Relaxed structures from a DFT study of an O vacancy near the interface of nitrided SiO2 on the polar faces of 4H-SiC

They can include metastable forms and reference structures, such as a clean host or a free molecule. Learned potentials proposed many of the starting structures, and made any amorphous part.

A periodic cell (C166H6N26O123Si244), relaxed in HSE06:
565
Lattice="10.6704 11.089 0 -11.524 11.089 0 -0.4669 -0.38 26.8402" pbc="T T T"
C -3.537 11.791 0.559
C 7.553 11.793 0.563
C 3.28 7.293 0.677
C 0.204 7.941 0.666
C -9.497 13.169 0.692
C 1.601 13.153 0.729
C -5.208 17.605 0.743
C 2.855 18.389 0.708
C -0.231 19.037 0.69
C -0.98 2.948 0.816
C -4.769 6.522 0.775
C -1.396 14.029 0.819
C 1.208 5.064 0.876
N -2.729 8.787 0.908
N 8.367 8.79 0.903
N -5.695 9.569 0.893
N 5.4 9.569 0.89
N -0.555 10.971 0.917
N 10.538 10.975 0.912
N -6.521 12.469 0.941
C 0.784 16.151 0.884
N -1.858 5.824 1.028
N -8.652 10.254 0.956
N 2.447 10.253 0.961
N 4.575 12.47 0.95
N -4.432 14.698 0.991
N 6.661 14.701 1
N -7.333 15.377 0.981
N 3.762 15.377 1
N -2.282 16.912 1.023
Si -6.077 7.859 1.309
Si 5.015 7.856 1.292
Si 1.987 8.551 1.331
Si -1.053 9.285 1.3
Si -3.997 10.008 1.275
Si 7.096 10.01 1.274
Si -1.796 12.223 1.327
Si 9.296 12.228 1.323
Si 1.558 19.644 1.347
Si -1.485 20.381 1.31
Si 0.758 3.339 1.431
Si 2.94 5.521 1.429
Si -3.057 7.078 1.423
Si -6.963 10.761 1.381
Si 4.134 10.761 1.384
Si -9.951 11.424 1.356
Si 1.148 11.415 1.377
Si -4.845 12.993 1.366
Si 6.249 12.995 1.374
Si -7.769 13.684 1.369
Si 3.329 13.681 1.386
Si 0.336 14.423 1.443
Si -2.752 15.225 1.45
Si -5.687 15.869 1.447
Si 2.514 16.611 1.444
Si -3.489 18.165 1.4
Si -2.331 4.14 1.456
Si -0.168 6.252 1.471
Si 5.409 15.87 1.461
Si -0.594 17.341 1.481
C -6.11 7.777 3.219
C 4.985 7.775 3.207
C 1.988 8.497 3.232
C -0.973 9.237 3.216
C -3.971 10.03 3.2
C 7.123 10.031 3.199
C -9.95 11.476 3.25
C -1.843 12.223 3.228
C 9.252 12.225 3.226
C 1.559 19.59 3.241
C -1.405 20.331 3.219
C 0.742 3.336 3.298
C -2.272 4.09 3.319
C 2.879 5.567 3.298
C -0.124 6.291 3.324
C -3.123 7.059 3.295
C -6.96 10.736 3.264
C 4.137 10.735 3.267
C 1.148 11.469 3.264
C -4.817 12.946 3.255
C 6.279 12.947 3.261
C -7.817 13.683 3.264
C 3.282 13.683 3.278
C 0.316 14.424 3.308
C -2.697 15.178 3.314
C -5.673 15.919 3.311
C 5.424 15.92 3.323
C 2.451 16.658 3.31
C -0.553 17.379 3.33
C -3.556 18.146 3.279
Si 0.296 1.608 3.89
Si 2.449 3.833 3.916
Si -0.553 4.564 3.929
Si -3.545 5.332 3.938
Si 4.578 6.065 3.911
Si 1.586 6.789 3.912
Si -1.411 7.54 3.914
Si -4.403 8.3 3.874
Si 6.691 8.299 3.866
Si -7.394 9.009 3.876
Si 3.703 9.007 3.872
Si 0.719 9.738 3.88
Si -2.261 10.486 3.854
Si 8.832 10.489 3.855
Si -5.251 11.23 3.89
Si 5.845 11.231 3.892
Si -8.242 11.962 3.897
Si 2.856 11.96 3.906
Si -0.13 12.695 3.897
Si -3.12 13.442 3.9
Si 7.976 13.444 3.903
Si -6.102 14.18 3.904
Si 4.996 14.181 3.914
Si 2.023 14.921 3.926
Si -0.981 15.651 3.933
Si -3.973 16.419 3.928
Si 4.151 17.155 3.921
Si 1.158 17.88 3.919
Si -1.844 18.629 3.909
Si 0.289 20.834 3.877
C 0.297 1.609 5.781
C 2.445 3.836 5.8
C -0.551 4.571 5.808
C -3.543 5.326 5.815
C 4.576 6.064 5.798
C 1.585 6.792 5.803
C -1.412 7.538 5.8
C -4.405 8.283 5.78
C 6.69 8.283 5.774
C -7.39 9.005 5.781
C 3.706 9.004 5.779
C 0.725 9.736 5.778
C -2.262 10.478 5.761
C 8.832 10.481 5.759
C -5.251 11.227 5.789
C 5.845 11.227 5.791
C -8.237 11.964 5.791
C 2.86 11.963 5.798
C -0.129 12.696 5.787
C -3.114 13.439 5.791
C 7.982 13.441 5.794
C -6.095 14.183 5.792
C 5.003 14.184 5.801
C 2.018 14.925 5.808
C -0.978 15.658 5.81
C -3.971 16.414 5.808
C 4.15 17.154 5.805
C 1.157 17.882 5.806
C -1.842 18.627 5.795
C 0.296 20.828 5.775
Si 0.734 3.336 6.41
Si -2.266 4.085 6.412
Si 2.873 5.564 6.417
Si -0.13 6.305 6.415
Si -3.12 7.051 6.426
Si -6.105 7.785 6.424
Si 4.99 7.784 6.421
Si 2.005 8.513 6.427
Si -0.981 9.257 6.417
Si -3.97 9.999 6.411
Si 7.125 9.998 6.409
Si -6.959 10.73 6.415
Si 4.137 10.728 6.419
Si -9.945 11.461 6.399
Si 1.152 11.458 6.404
Si -1.836 12.197 6.398
Si 9.261 12.199 6.396
Si -4.82 12.949 6.418
Si 6.277 12.949 6.423
Si -7.799 13.691 6.412
Si 3.299 13.69 6.419
Si 0.307 14.424 6.414
Si -2.694 15.173 6.409
Si -5.676 15.913 6.423
Si 5.422 15.914 6.43
Si 2.446 16.654 6.422
Si -0.559 17.394 6.412
Si -3.55 18.14 6.42
Si 1.577 19.604 6.425
Si -1.41 20.348 6.411
C -1.408 1.103 8.274
C 0.736 3.337 8.291
C -2.27 4.09 8.284
C -5.25 4.822 8.317
C 2.877 5.563 8.296
C -0.133 6.31 8.292
C -3.115 7.045 8.318
C -6.105 7.777 8.315
C 4.99 7.777 8.313
C -9.092 8.511 8.322
C 2.005 8.51 8.326
C -0.977 9.259 8.311
C -3.97 9.994 8.305
C 7.125 9.994 8.303
C -6.958 10.727 8.311
C 4.137 10.726 8.316
C -9.94 11.453 8.278
C 1.157 11.451 8.285
C -1.834 12.191 8.276
C -4.818 12.951 8.307
C 6.278 12.951 8.311
C -7.791 13.693 8.29
C 3.306 13.692 8.297
C 0.309 14.425 8.295
C -2.698 15.178 8.28
C -5.678 15.91 8.312
C 2.451 16.651 8.299
C -0.561 17.398 8.288
C -3.545 18.134 8.312
C -1.406 20.349 8.305
Si -1.004 2.837 8.864
Si -3.966 3.592 8.938
Si 1.164 5.097 8.892
Si -1.828 5.805 8.938
Si -4.824 6.547 8.95
Si -2.683 8.772 8.944
Si -5.677 9.495 8.947
Si 5.419 9.494 8.949
Si -11.64 10.983 8.932
Si -0.543 10.982 8.939
Si -3.537 11.718 8.934
Si 7.559 11.717 8.934
Si -6.527 12.455 8.937
Si 4.57 12.453 8.943
Si -9.489 13.167 8.884
Si 1.609 13.165 8.89
Si -1.432 13.926 8.865
Si -4.394 14.682 8.934
Si -7.381 15.417 8.95
Si 0.737 16.185 8.891
Si -2.257 16.893 8.931
Si -5.253 17.635 8.944
Si -3.112 19.861 8.938
Si -7.809 7.279 8.958
Si 3.287 7.278 8.961
Si 0.293 8.021 8.959
Si -8.668 10.235 8.953
Si 2.429 10.233 8.961
Si 3.718 15.416 8.954
Si -0.136 19.11 8.95
C -1.009 2.833 10.712
C -9.476 13.154 10.744
C -1.437 13.922 10.713
C -3.957 3.596 10.831
C 1.168 5.107 10.754
C -1.82 5.8 10.84
C -4.817 6.545 10.846
C -2.679 8.778 10.839
C -5.681 9.483 10.846
C 5.414 9.482 10.849
C -11.631 10.99 10.835
C -0.534 10.989 10.845
C -3.534 11.721 10.829
C 7.562 11.721 10.829
C -6.53 12.454 10.831
C 4.566 12.452 10.838
C 1.622 13.153 10.75
C -4.385 14.686 10.827
C 0.741 16.196 10.751
C -2.25 16.889 10.832
C -5.248 17.633 10.839
C -3.109 19.868 10.831
C -7.815 7.269 10.864
C 3.28 7.268 10.87
C 0.282 8.015 10.87
C -8.673 10.228 10.863
C 2.424 10.224 10.875
C -7.378 15.418 10.859
C 3.724 15.417 10.863
C -0.147 19.105 10.858
Si 0.735 3.333 11.141
Si 0.308 14.422 11.142
Si -1.387 1.142 11.432
Si -2.228 4.061 11.435
Si -3.102 7.046 11.445
Si -1.813 12.232 11.435
Si -4.823 12.961 11.436
Si 6.274 12.96 11.44
Si -2.657 15.151 11.434
Si -3.532 18.136 11.432
Si -5.226 4.822 11.486
Si 2.844 5.541 11.501
Si -0.115 6.274 11.499
Si -6.109 7.751 11.495
Si 4.986 7.75 11.497
Si -9.112 8.494 11.485
Si 1.986 8.49 11.503
Si -0.976 9.278 11.485
Si -3.976 9.999 11.453
Si 7.12 9.999 11.453
Si -6.956 10.725 11.457
Si 4.14 10.723 11.469
Si -9.933 11.483 11.498
Si 1.165 11.481 11.509
Si -7.819 13.689 11.459
Si 3.28 13.688 11.465
Si -5.658 15.91 11.477
Si 2.42 16.629 11.493
Si -0.546 17.364 11.487
Si -1.405 20.369 11.472
C 0.739 3.325 12.864
C 0.311 14.416 12.865
C -1.368 1.168 13.328
C -2.188 4.044 13.347
C -3.089 7.057 13.312
C -3.985 10.008 13.336
C 7.11 10.009 13.339
C -6.959 10.71 13.346
C -1.794 12.258 13.333
C -4.838 12.972 13.303
C 6.259 12.972 13.309
C -3.522 18.147 13.296
C -5.179 4.832 13.404
C 2.824 5.5 13.446
C -6.125 7.721 13.417
C 4.97 7.719 13.419
C -9.129 8.483 13.369
C 1.969 8.475 13.395
C -0.98 9.309 13.398
C 4.138 10.707 13.361
C -7.835 13.7 13.366
C 3.265 13.701 13.373
C -2.618 15.136 13.351
C -5.615 15.919 13.39
C 2.402 16.59 13.432
C -0.552 17.339 13.441
C -1.412 20.401 13.38
C -0.12 6.246 13.459
C -9.931 11.504 13.485
C 1.168 11.504 13.498
Si 0.359 1.836 13.886
Si -2.687 2.355 13.917
Si 2.212 3.731 13.885
Si -0.371 4.375 13.892
Si -3.411 5.328 13.935
Si -7.413 8.982 13.925
Si 3.685 8.977 13.947
Si -2.292 10.553 13.943
Si 8.803 10.554 13.94
Si -5.267 11.249 13.937
Si 5.83 11.25 13.947
Si -0.066 12.928 13.89
Si -3.116 13.444 13.92
Si 1.786 14.824 13.882
Si -0.798 15.469 13.891
Si -3.855 16.419 13.917
Si -1.409 7.576 13.972
Si -4.393 8.264 13.97
Si 6.703 8.263 13.966
Si -8.188 11.976 13.996
Si 2.911 11.978 14.009
Si -6.1 14.215 13.983
Si 4.999 14.217 13.992
Si -1.844 18.671 13.951
Si -6.539 5.961 14.059
Si 4.557 5.959 14.057
Si 1.568 6.723 14.134
Si -10.38 9.743 14.062
Si 0.725 9.74 14.085
Si 1.143 17.822 14.083
C 0.73 3.292 15.178
C 0.308 14.388 15.178
H 6.721 8.259 15.446
O -3.057 5.429 15.542
H -4.376 8.264 15.45
O -7.615 8.947 15.547
O -3.554 16.543 15.528
O -2.702 2.194 15.555
O 3.494 8.93 15.573
O -2.551 10.737 15.573
O 8.552 10.743 15.575
O -7.883 12.059 15.618
O 3.22 12.064 15.631
O -3.136 13.277 15.559
O 4.565 5.675 15.696
N -1.544 7.753 15.688
N -5.224 11.5 15.678
N 5.879 11.507 15.689
N -6.147 14.191 15.743
O 4.135 16.767 15.7
N -2.015 18.867 15.664
N 0.752 9.427 15.832
N 4.953 14.196 15.753
N 0.305 20.521 15.807
N 1.639 6.791 15.931
N 1.21 17.893 15.863
Si -3.605 11.841 16.183
Si 7.5 11.851 16.186
H 0.711 3.265 16.265
Si -8.97 8.449 16.284
Si 2.142 8.439 16.324
Si -6.466 12.553 16.277
Si 4.635 12.561 16.293
H 0.291 14.36 16.265
Si -2.521 17.408 16.422
Si -2.048 6.301 16.461
Si -0.595 8.769 16.716
Si -6.498 15.581 16.728
Si 4.602 15.588 16.736
O -1.149 16.536 16.69
Si -1.046 19.868 16.692
O -0.685 5.449 16.822
Si 0.189 17.355 17.178
Si 0.649 6.279 17.316
O -4.946 5.172 17.706
O -2.852 6.776 17.75
O -5.384 16.257 17.705
O -3.28 17.846 17.748
O -0.397 18.779 17.718
O 0.052 7.721 17.787
O -8.524 8.465 17.813
O -1.331 9.702 17.815
O -3.613 11.946 17.762
O 7.499 11.976 17.765
O -7.587 15.018 17.833
O 3.515 15.03 17.845
O -1.748 20.784 17.827
O 2.582 8.459 17.861
O -6.618 12.597 17.892
O 4.483 12.614 17.909
Si -4.185 6.335 18.527
Si -4.627 17.425 18.518
O 0.728 16.757 18.611
O -5.104 7.654 18.72
O 5.989 7.667 18.687
Si -7.51 13.671 18.742
O 0.314 0.646 18.801
O 1.196 5.715 18.774
O -0.106 11.726 18.8
Si 3.583 13.684 18.759
O -8.995 13.086 18.965
O 2.101 13.087 18.971
Si -1.065 10.476 19.203
Si -1.491 21.571 19.21
O -5.037 10.319 19.329
O 6.071 10.333 19.305
Si -3.884 11.464 19.268
Si 7.217 11.482 19.266
Si -8.62 8.865 19.357
Si 2.506 8.875 19.405
O -8.995 10.435 19.418
O 2.117 10.441 19.444
Si -9.787 11.839 19.57
Si 1.311 11.84 19.579
Si -5.543 8.823 19.749
Si 5.582 8.835 19.732
O -2.493 10.862 19.78
O 8.604 10.874 19.779
O -3.598 5.781 19.919
O -4.071 16.882 19.926
O -7.135 8.761 19.968
O 3.998 8.784 19.994
Si 0.257 17.478 20.029
O -4.095 12.813 20.127
O 6.989 12.814 20.145
O -1.379 17.308 20.136
O 1.009 18.936 20.082
O 1.515 7.856 20.211
O -6.869 13.869 20.201
O 4.202 13.892 20.227
O -0.879 6.164 20.278
Si 0.762 6.387 20.266
O -0.36 9.821 20.547
O -0.791 20.926 20.561
Si -2.274 5.487 20.796
Si -2.712 16.596 20.756
O -2.156 3.862 20.899
O -2.578 14.969 20.856
O 6.274 8.451 21.131
O -4.888 8.444 21.168
O -10.123 11.993 21.16
O 0.958 11.989 21.166
Si -3.586 13.785 21.328
Si -3.182 2.689 21.357
O 0.765 16.771 21.401
Si -6.363 13.676 21.719
Si -10.882 10.707 21.826
Si 0.205 10.693 21.819
Si 4.697 13.708 21.75
O -4.957 14.463 21.883
O 6.121 14.467 21.905
O -6.042 12.142 22.148
O -2.57 6.107 22.242
O -3.489 10.401 22.167
O 7.646 10.397 22.177
O 5.001 12.17 22.172
O -2.973 17.189 22.227
O -2.465 1.82 22.519
Si -4.493 9.198 22.522
Si 6.633 9.195 22.501
O -2.869 12.911 22.489
Si 1.241 5.904 22.737
O -7.505 14.152 22.73
O -0.556 0.064 22.787
O 1.266 9.941 22.784
O -9.811 9.956 22.784
O -1.003 11.123 22.773
O 3.56 14.226 22.758
Si -2.555 11.407 23.003
Si 8.557 11.412 23.024
Si 0.854 16.883 23.006
O 1.881 4.445 23.063
O 5.336 9.813 23.227
O -5.773 9.816 23.279
O 2.291 6.968 23.386
Si -3.381 6.599 23.52
O 7.334 8.137 23.454
O -3.77 8.15 23.47
Si -6.221 11.338 23.541
Si 4.86 11.316 23.538
O 1.405 15.473 23.536
Si -3.815 17.67 23.497
O 1.888 18.03 23.47
O -4.71 5.699 23.71
O -0.083 6.079 23.682
O -5.16 16.789 23.672
O -0.539 17.206 23.749
Si 3.098 3.735 23.854
O -7.78 11.348 23.876
O 3.306 11.288 23.889
Si 2.751 14.762 24.037
Si -9.043 10.398 24.147
Si 2.023 10.366 24.157
O 4.071 4.756 24.648
O 4.541 7.345 24.629
O -2.903 11.103 24.571
O 8.2 11.111 24.59
O -6.528 7.324 24.688
Si 5.221 5.881 24.791
O -2.435 6.531 24.806
Si 2.941 7.525 24.752
Si -8.119 7.55 24.799
O 5.713 11.934 24.787
O -5.371 11.966 24.786
O 3.752 15.78 24.794
O -2.91 17.59 24.814
O 2.455 2.7 24.924
Si -5.825 5.872 24.851
O -8.526 9.09 24.917
O 2.506 9.05 24.931
Si -0.941 6.041 25.06
O 1.079 11.239 25.124
O -9.99 11.274 25.107
O 2.214 13.635 25.066
Si -1.413 17.135 25.109
O -0.129 2.121 25.216
O -0.478 13.259 25.23
O -2.863 2.377 25.375
O -3.243 13.453 25.366
O -1.105 4.467 25.463
Si -3.914 11.955 25.523
Si 7.167 11.953 25.528
O -1.54 15.558 25.491
Si 1.385 1.705 25.642
Si 0.999 12.752 25.691
Si -1.397 2.919 25.837
Si -1.786 14.001 25.844
O 2.538 6.71 26.111
O -0.277 7.129 26.109
O 2.101 17.837 26.143
O -0.743 18.233 26.137
O -5.007 5.886 26.234
O -5.518 16.936 26.197
H 0.78 4.689 26.627
H 0.357 15.776 26.635
